Relaxed surfaces of Mg4Zr (C2/m)

Miller indices refer to the conventional cell with roughly a = 27.4 Å, b = 3.2 Å, c = 7.5 Å, beta = 137.0°. A slab's termination, or an adsorbate's site, needn't be the most stable one. Unless it was free, the lattice is the bulk crystal's, which may come from another functional.

A (40-1) slab (16 Mg and 4 Zr atoms), relaxed in r2SCAN:
20
Lattice="3.1403 0 0 1.5702 10.6436 0 0 0 27.4424" pbc="T T F"
Mg 1.57 3.429 7.607
Mg 3.14 6.049 7.78
Mg 3.14 8.993 8.893
Mg 3.14 1.07 9.088
Zr 3.14 4.039 10.277
Zr 1.57 6.583 10.385
Mg 1.57 9.575 11.585
Mg 1.57 1.68 11.795
Mg 1.57 4.695 12.948
Mg 3.14 7.397 13.163
Mg 3.14 10.377 14.279
Mg 3.14 2.437 14.494
Mg 3.14 5.452 15.647
Mg 1.57 8.2 15.857
Zr 3.14 0.549 17.057
Zr 1.57 3.092 17.165
Mg 1.57 6.061 18.354
Mg 3.14 8.782 18.549
Mg 1.57 1.083 19.662
Mg 3.14 3.702 19.835

A (40-1) slab with H added as an adsorbate (1 H, 32 Mg and 8 Zr atoms), relaxed in r2SCAN with the first 28 atoms held:
41
Lattice="6.2806 0 0 1.5702 10.6436 0 0 0 27.4424" pbc="T T F"
Mg 1.57 3.429 6.357
Mg 4.71 3.429 6.357
Mg 3.14 6.049 6.53
Mg 6.281 6.049 6.53
Mg 3.14 8.993 7.643
Mg 6.281 8.993 7.643
Mg 3.14 1.07 7.838
Mg 6.281 1.07 7.838
Zr 3.14 4.039 9.027
Zr 6.281 4.039 9.027
Zr 1.57 6.583 9.135
Zr 4.71 6.583 9.135
Mg 1.57 9.575 10.335
Mg 4.71 9.575 10.335
Mg 1.57 1.68 10.545
Mg 4.71 1.68 10.545
Mg 1.57 4.695 11.698
Mg 4.71 4.695 11.698
Mg 3.14 7.397 11.913
Mg 6.281 7.397 11.913
Mg 3.14 10.377 13.029
Mg 6.281 10.377 13.029
Mg 3.14 2.437 13.244
Mg 6.281 2.437 13.244
Mg 3.14 5.452 14.397
Mg 6.281 5.452 14.397
Mg 1.57 8.2 14.607
Mg 4.71 8.2 14.607
Zr 3.142 0.535 15.757
Zr 6.281 0.556 15.901
Zr 1.594 3.079 15.874
Zr 4.688 3.08 15.871
Mg 1.572 6.036 17.104
Mg 4.709 6.038 17.106
Mg 3.147 8.761 17.297
Mg 6.275 8.763 17.295
Mg 1.63 1.047 18.457
Mg 4.655 1.049 18.456
Mg 6.281 3.664 18.452
Mg 3.142 3.574 18.553
H 3.142 1.739 19.561

A (40-1) slab with H added as an adsorbate (1 H, 32 Mg and 8 Zr atoms), relaxed in r2SCAN with the first 28 atoms held:
41
Lattice="6.2806 0 0 1.5702 10.6436 0 0 0 27.4424" pbc="T T F"
Mg 1.57 3.429 6.357
Mg 4.71 3.429 6.357
Mg 3.14 6.049 6.53
Mg 6.281 6.049 6.53
Mg 3.14 8.993 7.643
Mg 6.281 8.993 7.643
Mg 3.14 1.07 7.838
Mg 6.281 1.07 7.838
Zr 3.14 4.039 9.027
Zr 6.281 4.039 9.027
Zr 1.57 6.583 9.135
Zr 4.71 6.583 9.135
Mg 1.57 9.575 10.335
Mg 4.71 9.575 10.335
Mg 1.57 1.68 10.545
Mg 4.71 1.68 10.545
Mg 1.57 4.695 11.698
Mg 4.71 4.695 11.698
Mg 3.14 7.397 11.913
Mg 6.281 7.397 11.913
Mg 3.14 10.377 13.029
Mg 6.281 10.377 13.029
Mg 3.14 2.437 13.244
Mg 6.281 2.437 13.244
Mg 3.14 5.452 14.397
Mg 6.281 5.452 14.397
Mg 1.57 8.2 14.607
Mg 4.71 8.2 14.607
Zr 3.135 0.548 15.836
Zr 6.288 0.545 15.838
Zr 1.571 3.1 15.756
Zr 4.712 3.085 16.018
Mg 1.571 6.001 17.085
Mg 4.709 6.059 17.145
Mg 6.283 8.733 17.279
Mg 3.14 8.771 17.314
Mg 4.713 0.978 18.381
Mg 1.572 1.078 18.409
Mg 3.078 3.629 18.56
Mg 6.346 3.63 18.559
H 1.571 2.734 19.599

A (40-1) slab with H added as an adsorbate (1 H, 32 Mg and 8 Zr atoms), relaxed in r2SCAN with the first 28 atoms held:
41
Lattice="6.2806 0 0 1.5702 10.6436 0 0 0 27.4424" pbc="T T F"
Mg 1.57 3.429 6.357
Mg 4.71 3.429 6.357
Mg 3.14 6.049 6.53
Mg 6.281 6.049 6.53
Mg 3.14 8.993 7.643
Mg 6.281 8.993 7.643
Mg 3.14 1.07 7.838
Mg 6.281 1.07 7.838
Zr 3.14 4.039 9.027
Zr 6.281 4.039 9.027
Zr 1.57 6.583 9.135
Zr 4.71 6.583 9.135
Mg 1.57 9.575 10.335
Mg 4.71 9.575 10.335
Mg 1.57 1.68 10.545
Mg 4.71 1.68 10.545
Mg 1.57 4.695 11.698
Mg 4.71 4.695 11.698
Mg 3.14 7.397 11.913
Mg 6.281 7.397 11.913
Mg 3.14 10.377 13.029
Mg 6.281 10.377 13.029
Mg 3.14 2.437 13.244
Mg 6.281 2.437 13.244
Mg 3.14 5.452 14.397
Mg 6.281 5.452 14.397
Mg 1.57 8.2 14.607
Mg 4.71 8.2 14.607
Zr 3.14 0.549 15.779
Zr 6.282 0.518 15.949
Zr 1.569 3.087 15.91
Zr 4.715 3.082 15.903
Mg 4.707 6.033 17.092
Mg 1.569 6.053 17.101
Mg 3.174 8.758 17.257
Mg 6.245 8.76 17.252
H 1.571 10.6 17.953
Mg 1.63 1.114 18.423
Mg 4.645 1.112 18.421
Mg 3.138 3.714 18.596
Mg 6.277 3.685 18.587

A (40-1) slab with S added as an adsorbate (32 Mg, 1 S and 8 Zr atoms), relaxed in r2SCAN with the first 28 atoms held:
41
Lattice="6.2806 0 0 1.5702 10.6436 0 0 0 27.4424" pbc="T T F"
Mg 1.57 3.429 6.357
Mg 4.71 3.429 6.357
Mg 3.14 6.049 6.53
Mg 6.281 6.049 6.53
Mg 3.14 8.993 7.643
Mg 6.281 8.993 7.643
Mg 3.14 1.07 7.838
Mg 6.281 1.07 7.838
Zr 3.14 4.039 9.027
Zr 6.281 4.039 9.027
Zr 1.57 6.583 9.135
Zr 4.71 6.583 9.135
Mg 1.57 9.575 10.335
Mg 4.71 9.575 10.335
Mg 1.57 1.68 10.545
Mg 4.71 1.68 10.545
Mg 1.57 4.695 11.698
Mg 4.71 4.695 11.698
Mg 3.14 7.397 11.913
Mg 6.281 7.397 11.913
Mg 3.14 10.377 13.029
Mg 6.281 10.377 13.029
Mg 3.14 2.437 13.244
Mg 6.281 2.437 13.244
Mg 3.14 5.452 14.397
Mg 6.281 5.452 14.397
Mg 1.57 8.2 14.607
Mg 4.71 8.2 14.607
Zr 3.14 0.546 15.809
Zr 6.287 0.545 15.813
Zr 1.574 3.094 15.823
Zr 4.713 3.098 16.072
Mg 1.571 6.024 17.038
Mg 4.709 6.076 17.134
Mg 6.283 8.75 17.282
Mg 3.138 8.777 17.302
Mg 4.713 1.021 18.331
Mg 1.573 1.078 18.421
Mg 3.107 3.725 18.678
Mg 6.316 3.725 18.676
S 1.571 2.69 20.24
